Relaxed structures from a DFT study of Mg on Al's site at the threading screw (c-type) dislocation in AlN (P63mc)

They can include metastable forms and reference structures, such as a clean host or a free molecule. Learned potentials proposed many of the starting structures, and made any amorphous part.

The defect in the dipole's cell (Al335MgN336, charge -1), relaxed in r2SCAN:
672
Lattice="17.0646 -18.8737 2.4891 20.2065 18.8737 -2.4891 0 0 9.9566" pbc="T T T"
N 26.644 11.683 -1.416
N 17.378 11.67 -1.329
N 15.845 14.321 -1.317
N 20.459 11.691 -1.204
N 23.552 11.693 -1.234
N 18.91 14.402 -1.101
Al 14.228 9.886 -1.021
N 22.006 14.401 -1.049
Al 26.673 9.882 -0.871
Al 15.801 7.221 -0.822
Al 17.352 9.881 -0.764
Al 15.796 12.535 -0.823
N 20.448 17.105 -0.797
Al 25.119 7.191 -0.742
Al 20.454 9.887 -0.652
Al 23.562 9.888 -0.688
Al 25.12 12.578 -0.674
Al 17.349 4.504 -0.554
Al 18.902 7.189 -0.645
Al 22.01 7.19 -0.618
Al 18.898 12.583 -0.623
Al 22.008 12.583 -0.573
Al 20.456 4.496 -0.463
Al 23.575 4.493 -0.516
Al 17.337 15.27 -0.518
Al 20.451 15.276 -0.39
Al 18.907 1.809 -0.228
Al 22.021 1.806 -0.218
N 4.915 4.501 -0.112
N 31.18 1.857 -0.007
Al 23.53 -0.882 0.119
Al 1.797 0.886 0.086
Al 4.896 0.884 0.089
Al 35.952 0.883 0.133
N 7.981 4.614 0.095
Al 14.118 -0.921 0.202
N 9.335 2.074 0.173
N 32.828 4.517 0.212
Al 26.571 -0.927 0.308
Al 7.94 0.927 0.25
Al 32.756 0.924 0.26
N 9.599 7.207 0.401
Al 15.77 -3.578 0.494
Al 25.079 -3.597 0.532
Al 6.452 3.597 0.48
N 11.158 9.892 0.545
N 11.066 -4.499 0.601
N 11.159 4.505 0.589
N 29.788 -4.504 0.673
Al 29.694 -1.5 0.738
Al 11.064 1.501 0.673
N 29.709 4.504 0.685
Al 12.668 -3.527 0.826
Al 7.975 6.351 0.807
N 12.71 7.204 0.761
Al 26.598 -6.347 0.896
Al 31.311 3.529 0.9
Al 9.446 3.773 0.883
N 28.188 7.194 0.884
N 14.259 9.899 0.881
Al 28.073 -3.771 0.956
N 12.873 1.965 1.04
N 26.633 9.878 1.028
N 7.978 -4.486 1.057
N 31.504 -1.962 1.104
N 26.622 4.488 1.129
N 14.282 4.556 1.098
N 15.818 7.211 1.079
N 17.362 9.899 1.135
N 15.805 12.6 1.072
Al 11.136 -6.284 1.18
N 9.561 -1.738 1.223
Al 11.115 6.306 1.168
N 25.084 7.189 1.154
N 20.451 9.895 1.248
N 23.542 9.896 1.212
N 25.09 12.595 1.228
Al 9.576 -8.988 1.321
Al 29.738 -6.3 1.272
N 4.901 -4.477 1.347
N 28.199 1.739 1.289
N 17.348 4.475 1.346
Al 29.784 6.284 1.284
N 18.902 7.183 1.255
N 21.996 7.185 1.283
Al 12.671 8.998 1.319
N 18.904 12.606 1.276
N 21.997 12.601 1.327
N 20.445 4.475 1.439
N 23.545 4.478 1.387
N 17.347 15.311 1.373
Al 9.567 -3.619 1.512
N 6.429 -1.777 1.528
Al 28.224 8.984 1.469
Al 14.219 11.689 1.476
N 20.447 15.302 1.508
Al 8.019 -6.3 1.553
Al 31.33 -3.679 1.633
N 34.401 -1.748 1.63
N 15.771 1.752 1.582
N 25.07 1.778 1.575
Al 28.21 3.62 1.585
Al 12.702 3.684 1.559
Al 14.235 6.345 1.577
Al 26.665 6.3 1.642
Al 15.786 9.006 1.623
N 3.348 -1.772 1.668
N 18.883 1.771 1.673
N 21.989 1.773 1.684
Al 25.107 8.984 1.721
Al 17.337 11.689 1.749
Al 26.654 11.652 1.667
Al 15.761 14.389 1.736
Al 17.334 6.297 1.815
Al 18.893 8.989 1.801
Al 22.001 8.989 1.837
Al 23.555 11.684 1.844
Al 6.469 -3.611 1.916
Al 15.772 3.608 1.917
Al 20.446 6.292 1.915
Al 23.556 6.295 1.865
Al 20.445 11.687 1.872
N 17.304 -0.925 1.993
N 20.429 -0.92 1.985
N 23.536 -0.925 2.024
N 1.793 0.92 1.987
N 4.9 0.926 1.995
N 35.94 0.928 2.028
Al 25.11 3.611 1.969
Al 18.88 14.384 1.975
Al 21.999 14.379 2.027
Al 3.357 -3.601 2.076
N 14.093 -0.97 2.121
N 7.947 0.936 2.114
Al 18.885 3.601 2.078
Al 21.998 3.601 2.094
Al 7.884 -0.89 2.222
N 26.578 -0.936 2.172
Al 32.768 -0.946 2.247
Al 10.674 -0.719 2.201
Al 14.136 0.949 2.189
N 32.731 0.973 2.178
N 18.864 -14.382 2.327
N 18.874 -3.606 2.26
N 21.994 -3.604 2.279
Al 4.892 -0.912 2.336
Al 29.313 0.721 2.267
Al 17.318 0.911 2.338
Al 26.523 0.891 2.278
Al 20.434 17.07 2.273
N 15.738 -14.379 2.419
N 20.445 -6.282 2.428
N 15.748 -3.608 2.388
N 25.103 -3.617 2.437
Al 1.796 -0.91 2.374
Al 35.952 -0.909 2.373
Al 20.433 0.91 2.373
Al 23.53 0.913 2.366
N 10.975 0.998 2.434
N 6.478 3.611 2.385
N 17.31 -11.701 2.501
N 20.427 -11.694 2.471
N 18.873 -8.987 2.522
N 21.997 -8.969 2.538
N 17.305 -6.285 2.479
N 23.552 -6.297 2.537
N 29.605 -0.997 2.499
N 23.524 -11.646 2.603
N 15.75 -8.989 2.615
N 14.198 -11.671 2.691
N 25.106 -8.994 2.733
N 14.203 -6.333 2.689
N 12.635 -3.676 2.731
Al 15.742 -1.765 2.729
Al 18.872 -1.782 2.667
Al 21.982 -1.78 2.687
Al 3.349 1.781 2.672
N 9.555 3.695 2.742
N 8.031 6.323 2.706
N 26.65 -6.323 2.795
N 28.179 -3.694 2.814
Al 25.064 -1.784 2.82
Al 6.435 1.781 2.774
Al 34.38 1.765 2.779
N 31.28 3.681 2.805
Al 17.314 -15.292 2.871
Al 20.418 -15.293 2.852
N 12.636 -8.987 2.883
Al 20.434 -4.476 2.917
Al 14.207 -15.293 3.04
Al 18.874 -12.592 3.03
N 11.073 -11.674 2.995
Al 17.326 -4.477 2.969
Al 23.531 -4.483 3.004
Al 9.492 1.85 3.045
Al 4.91 4.476 2.966
Al 15.774 -12.594 3.136
Al 21.966 -12.586 3.081
Al 17.32 -9.902 3.147
Al 20.439 -9.891 3.108
Al 18.882 -7.167 3.07
Al 21.973 -7.177 3.099
N 11.081 -6.298 3.08
Al 28.123 -1.849 3.11
N 11.162 6.279 3.068
Al 23.511 -9.866 3.226
N 9.531 -8.986 3.218
Al 15.794 -7.203 3.192
N 29.78 -6.278 3.172
Al 14.244 -4.537 3.176
Al 7.975 4.523 3.226
Al 32.889 4.537 3.249
N 29.733 6.304 3.186
N 12.714 8.975 3.22
Al 14.234 -9.882 3.328
Al 25.067 -7.198 3.281
Al 26.6 -4.52 3.298
Al 12.727 -1.956 3.319
Al 12.674 -12.577 3.378
N 9.422 -3.724 3.381
Al 31.368 1.959 3.386
N 28.188 8.993 3.369
N 14.265 11.677 3.373
Al 26.631 -9.875 3.476
Al 12.682 -7.199 3.477
N 7.955 -6.329 3.453
N 31.296 -3.524 3.531
N 12.672 3.528 3.457
N 28.071 3.727 3.455
N 14.252 6.275 3.471
N 26.608 6.334 3.543
Al 9.564 7.195 3.472
N 15.81 8.979 3.521
Al 11.125 -9.892 3.624
Al 28.183 -7.187 3.587
N 25.08 8.997 3.621
Al 11.126 9.891 3.626
N 17.367 11.682 3.644
N 26.634 11.672 3.568
N 15.832 14.386 3.619
Al 11.103 -4.512 3.667
Al 11.073 4.499 3.686
N 17.35 6.271 3.714
N 18.907 8.977 3.7
N 21.997 8.985 3.738
N 23.548 11.7 3.744
Al 9.569 -7.206 3.838
Al 29.698 -4.494 3.77
N 6.426 -3.578 3.826
N 10.961 -1.371 3.801
N 15.788 3.567 3.807
Al 29.747 4.514 3.752
N 20.446 6.275 3.815
N 23.536 6.281 3.767
N 20.456 11.691 3.773
N 29.605 1.371 3.866
N 25.075 3.581 3.879
Al 12.662 7.192 3.851
N 18.909 14.397 3.878
N 22.008 14.403 3.929
N 3.337 -3.574 3.975
N 18.889 3.576 3.976
N 21.985 3.576 3.993
Al 28.218 7.206 3.953
Al 14.226 9.885 3.96
N 7.901 -0.871 4.07
N 14.127 0.874 4.103
N 26.547 0.872 4.126
Al 26.662 9.879 4.111
Al 15.789 12.574 4.131
Al 7.968 -4.594 4.173
Al 9.287 -2.055 4.206
N 4.877 -0.881 4.235
N 32.755 -0.868 4.162
N 17.312 0.883 4.231
Al 14.198 4.489 4.152
Al 26.612 4.595 4.245
Al 15.776 7.192 4.155
Al 25.092 7.22 4.238
Al 17.34 9.882 4.21
N 20.465 17.104 4.175
Al 31.09 -1.764 4.329
N 1.787 -0.882 4.273
N 35.94 -0.878 4.266
N 20.431 0.886 4.271
N 23.523 0.883 4.265
Al 12.463 1.77 4.262
Al 27.929 2.056 4.27
Al 18.887 7.188 4.331
Al 20.447 9.887 4.326
Al 23.552 9.898 4.291
Al 25.118 12.583 4.305
Al 4.899 -4.503 4.425
Al 17.316 4.494 4.421
Al 21.996 7.194 4.361
Al 18.896 12.58 4.355
Al 22.005 12.586 4.405
Al 20.436 4.497 4.515
Al 23.542 4.503 4.466
Al 17.344 15.265 4.459
N 15.802 -1.81 4.624
N 18.899 -1.8 4.565
N 22.022 -1.797 4.588
N 3.377 1.804 4.573
Al 15.711 1.805 4.601
Al 20.456 15.275 4.584
Al 6.43 -1.809 4.665
N 25.158 -1.806 4.722
Al 34.342 -1.8 4.65
N 6.518 1.803 4.676
Al 18.866 1.807 4.742
Al 25.071 1.811 4.711
N 34.441 1.821 4.675
N 17.308 -15.268 4.771
N 20.425 -15.27 4.753
N 20.464 -4.466 4.814
Al 3.341 -1.808 4.752
Al 21.981 1.808 4.767
N 14.182 -15.266 4.935
N 18.876 -12.585 4.93
N 18.887 -7.057 4.922
N 17.319 -4.474 4.865
N 23.578 -4.495 4.908
N 9.7 1.854 4.903
N 4.941 4.489 4.87
N 15.74 -12.603 5.033
N 22.004 -12.599 4.979
N 17.209 -9.962 5
N 20.555 -9.949 4.96
N 22.005 -7.182 5
N 28.341 -1.855 4.969
N 23.578 -9.874 5.123
N 15.784 -7.222 5.091
N 14.262 -4.607 5.072
Al 17.352 -0.882 5.064
Al 20.452 -0.884 5.062
Al 23.57 -0.877 5.11
Al 1.817 0.885 5.065
Al 4.932 0.881 5.078
Al 35.99 0.885 5.1
N 8.06 4.512 5.117
N 32.906 4.618 5.147
Al 17.306 -17.092 5.175
N 14.178 -9.874 5.224
N 25.12 -7.198 5.179
N 26.694 -4.514 5.189
N 12.911 -2.068 5.153
Al 14.305 -0.921 5.229
Al 26.764 -0.923 5.237
Al 8.128 0.922 5.18
N 31.552 2.078 5.22
N 12.643 -12.538 5.268
Al 18.894 -3.579 5.335
Al 32.946 0.929 5.289
Al 18.871 -14.392 5.404
N 26.681 -9.887 5.374
N 12.643 -7.199 5.379
Al 22.006 -3.57 5.36
N 9.613 7.193 5.37
Al 15.764 -14.405 5.5
Al 20.441 -11.686 5.55
N 11.08 -9.884 5.524
N 28.241 -7.2 5.485
Al 20.431 -6.263 5.508
Al 15.789 -3.586 5.457
Al 25.107 -3.58 5.528
Al 6.477 3.579 5.475
N 11.161 9.882 5.525
Al 17.315 -11.697 5.581
Mg 18.884 -8.981 5.57
Al 21.983 -8.99 5.624
Al 17.352 -6.273 5.555
Al 23.538 -6.281 5.618
N 11.086 -4.497 5.567
N 11.18 4.5 5.58
Al 23.513 -11.669 5.686
Al 15.79 -9.015 5.702
N 9.535 -7.196 5.739
N 29.811 -4.503 5.664
Al 11.183 -1.497 5.652
Al 29.825 1.503 5.718
N 29.73 4.507 5.652
N 12.707 7.19 5.748
Al 14.235 -11.672 5.758
Al 25.09 -8.985 5.815
Al 14.273 -6.348 5.781
Al 9.579 3.528 5.803
Al 8.016 6.294 5.776
Al 26.642 -6.292 5.867
Al 12.8 -3.769 5.861
Al 28.209 -3.527 5.878
Al 31.445 3.774 5.936
N 28.186 7.21 5.855
N 14.263 9.88 5.858
Al 12.672 -8.991 5.964
N 9.373 -1.959 6.018
N 14.27 4.487 6.035
N 26.643 9.902 6.011
N 15.846 12.541 6.032
Al 11.125 -11.676 6.081
Al 11.132 -6.299 6.145
N 7.965 -4.549 6.077
N 28.014 1.965 6.083
N 26.611 4.557 6.149
N 15.812 7.187 6.051
N 25.08 7.213 6.139
N 17.37 9.873 6.109
N 12.685 1.74 6.201
Al 11.112 6.284 6.158
N 18.905 7.177 6.232
N 20.455 9.891 6.227
N 23.544 9.905 6.191
N 25.103 12.607 6.204
Al 9.573 -8.989 6.297
Al 29.737 -6.283 6.263
N 4.899 -4.47 6.325
N 31.32 -1.737 6.269
N 17.348 4.477 6.324
Al 29.781 6.306 6.251
N 21.998 7.185 6.262
Al 12.673 8.985 6.298
N 18.917 12.594 6.257
N 22.006 12.603 6.305
N 20.45 4.473 6.417
N 23.546 4.475 6.366
Al 28.23 8.999 6.448
Al 14.236 11.668 6.442
N 17.38 15.295 6.369
Al 9.545 -3.679 6.538
N 15.82 1.778 6.505
Al 12.681 3.62 6.49
Al 14.23 6.3 6.531
N 20.469 15.301 6.484
Al 8.012 -6.339 6.555
Al 31.309 -3.618 6.564
N 34.45 -1.776 6.554
N 6.477 -1.747 6.561
N 18.901 1.773 6.645
N 25.119 1.75 6.608
Al 28.189 3.682 6.612
Al 26.66 6.345 6.644
Al 15.787 8.986 6.596
Al 26.678 11.688 6.645
N 3.365 -1.768 6.653
N 22.008 1.77 6.669
Al 25.111 9.005 6.704
Al 17.361 11.653 6.726
Al 15.843 14.281 6.735
Al 17.337 6.294 6.793
Al 23.559 6.296 6.844
Al 18.901 8.978 6.779
Al 22.007 8.989 6.815
Al 23.566 11.692 6.822
Al 6.475 -3.604 6.896
Al 15.78 3.611 6.894
Al 25.119 3.607 6.949
Al 20.45 6.29 6.894
Al 20.458 11.682 6.851
N 17.349 -0.926 6.971
N 20.457 -0.921 6.964
N 23.581 -0.927 7.005
N 1.819 0.923 6.966
N 4.943 0.929 6.973
N 35.985 0.929 7.005
Al 18.912 14.372 6.955
Al 22.018 14.38 7.006
N 17.325 -17.066 7.075
Al 3.362 -3.598 7.057
N 14.301 -0.935 7.094
N 8.153 0.975 7.1
Al 18.892 3.601 7.053
Al 22.005 3.599 7.076
N 18.89 -3.607 7.238
N 26.787 -0.975 7.156
Al 8.111 -0.945 7.169
Al 30.208 -0.716 7.247
Al 11.578 0.719 7.183
Al 14.367 0.89 7.203
Al 26.75 0.947 7.225
N 32.941 0.938 7.152
N 18.88 -14.383 7.306
N 22.01 -3.607 7.26
Al 4.93 -0.908 7.318
Al 32.997 -0.888 7.258
Al 35.99 -0.909 7.346
Al 17.357 0.912 7.312
Al 23.569 0.91 7.35
Al 20.474 17.068 7.258
N 15.763 -14.373 7.401
N 20.443 -6.292 7.418
N 15.772 -3.613 7.363
N 25.126 -3.616 7.423
N 11.271 -0.996 7.414
Al 1.815 -0.908 7.353
Al 20.453 0.909 7.351
N 6.496 3.614 7.37
N 17.319 -11.691 7.49
N 20.442 -11.691 7.461
N 21.999 -8.989 7.531
N 17.327 -6.294 7.466
N 23.559 -6.299 7.518
N 29.913 1.001 7.479
N 23.552 -11.681 7.584
N 15.767 -8.991 7.609
N 18.879 -8.993 7.62
Al 18.9 -1.784 7.647
Al 3.375 1.784 7.648
N 14.219 -11.643 7.66
N 25.113 -9.002 7.712
N 14.22 -6.32 7.681
N 12.693 -3.692 7.72
Al 22.009 -1.782 7.664
Al 6.504 1.768 7.71
N 9.61 3.68 7.709
N 8.039 6.335 7.669
Al 20.434 -15.294 7.83
N 26.666 -6.338 7.758
N 28.238 -3.682 7.783
Al 15.814 -1.783 7.752
Al 25.137 -1.768 7.756
Al 34.454 1.787 7.8
N 31.339 3.698 7.794
Al 17.331 -15.291 7.851
N 12.639 -8.977 7.863
Al 17.343 -4.486 7.938
Al 20.443 -4.482 7.889
Al 4.917 4.479 7.946
Al 14.231 -15.276 8.002
Al 18.883 -12.59 8
N 11.086 -11.661 7.984
N 11.087 -6.274 8.046
Al 23.544 -4.481 7.986
Al 12.755 -1.849 8.024
Al 15.785 -12.584 8.103
Al 21.98 -12.595 8.055
Al 17.345 -9.891 8.128
Al 20.424 -9.886 8.091
Al 18.888 -7.198 8.055
Al 21.979 -7.186 8.067
Al 31.396 1.853 8.09
N 11.164 6.3 8.059
Al 23.524 -9.889 8.193
N 9.535 -8.967 8.198
Al 15.807 -7.2 8.17
N 29.785 -6.304 8.164
Al 14.273 -4.522 8.203
Al 26.629 -4.537 8.227
Al 8.002 4.538 8.155
N 29.739 6.283 8.151
N 12.714 8.985 8.197
Al 14.242 -9.867 8.299
Al 25.076 -7.204 8.25
Al 9.521 1.958 8.296
Al 32.918 4.525 8.278
N 28.195 8.982 8.348
N 14.269 11.672 8.343
Al 12.713 -12.523 8.364
Al 12.687 -7.188 8.449
N 7.996 -6.27 8.45
N 31.449 -3.727 8.434
N 9.576 -3.522 8.436
Al 28.151 -1.958 8.363
N 12.824 3.727 8.36
N 14.292 6.33 8.432
Al 26.634 -9.89 8.451
N 28.223 3.527 8.509
N 26.65 6.278 8.538
Al 9.564 7.198 8.456
N 15.822 8.995 8.497
Al 11.127 -9.876 8.605
Al 28.186 -7.198 8.57
Al 11.144 4.513 8.646
N 25.095 8.983 8.601
Al 11.12 9.884 8.603
Al 11.175 -4.495 8.664
Al 29.772 -4.512 8.729
Al 29.82 4.499 8.748
N 17.364 6.28 8.696
N 23.551 6.272 8.742
N 18.916 8.975 8.681
N 22.005 8.982 8.716
Al 9.587 -7.186 8.829
N 6.459 -3.562 8.787
N 29.914 -1.371 8.844
N 11.286 1.376 8.779
N 15.821 3.58 8.804
N 25.108 3.566 8.84
N 20.459 6.273 8.794
Al 12.678 7.206 8.817
Al 28.236 7.191 8.943
N 3.359 -3.573 8.956
N 14.345 0.875 9.049
N 18.912 3.576 8.952
N 22.008 3.575 8.974
Al 8.05 -4.485 9.131
N 8.12 -0.867 9.083
N 32.973 -0.872 9.106
N 26.763 0.869 9.139
Al 31.59 -2.055 9.249
Al 9.786 -1.766 9.241
N 4.936 -0.878 9.211
N 35.998 -0.878 9.245
N 17.371 0.883 9.212
N 20.462 0.884 9.25
N 23.58 0.88 9.243
Al 12.961 2.058 9.184
Al 26.694 4.489 9.202
Al 14.281 4.596 9.151
N 1.818 -0.882 9.251
Al 28.427 1.768 9.306
Al 4.932 -4.491 9.401
N 18.871 -1.802 9.548
N 3.349 1.806 9.547
Al 6.537 -1.801 9.58
N 21.989 -1.805 9.562
N 6.44 1.821 9.605
Al 15.819 1.811 9.642
Al 25.177 1.803 9.628
N 20.437 -15.265 9.73
Al 3.382 -1.805 9.723
N 15.729 -1.801 9.653
N 25.077 -1.822 9.651
Al 34.45 -1.808 9.69
N 34.363 1.807 9.702
N 17.322 -15.263 9.751
N 17.307 -4.487 9.841
N 20.435 -4.487 9.79
N 14.208 -15.255 9.907
N 18.877 -12.579 9.902
N 23.548 -4.505 9.885
N 12.544 -1.851 9.883
N 15.758 -12.573 10.004
N 21.995 -12.583 9.955
N 17.307 -9.893 10.036
N 20.448 -9.892 10.001
N 18.875 -7.17 9.965
N 21.991 -7.187 9.968
Al 20.431 -0.884 10.041
N 23.546 -9.885 10.09
N 15.759 -7.192 10.067
N 25.09 -7.229 10.15
N 26.612 -4.616 10.123
N 14.186 -4.51 10.094
Al 17.315 -0.88 10.055
Al 17.332 -17.088 10.157
N 14.199 -9.872 10.198
N 27.966 -2.076 10.196
N 12.662 -12.546 10.263
N 12.633 -7.192 10.348
Al 18.877 -3.579 10.317
Al 21.982 -3.579 10.336
Al 18.88 -14.389 10.383
N 26.669 -9.889 10.352
Al 15.779 -14.386 10.473
Al 20.429 -11.691 10.536
N 11.087 -9.884 10.502
N 28.224 -7.207 10.472
Al 17.328 -6.274 10.546
Al 20.431 -6.273 10.494
Al 17.33 -11.691 10.566
Al 18.88 -8.982 10.561
Al 21.977 -8.977 10.605
Al 23.524 -6.289 10.592
Al 14.244 -11.667 10.75
Al 23.514 -11.673 10.659
Al 15.784 -8.982 10.686
N 9.54 -7.191 10.726
Al 25.068 -9.003 10.79
Al 14.233 -6.294 10.755
Al 12.679 -8.983 10.941
Al 11.129 -11.68 11.054
N 17.297 -17.068 12.058
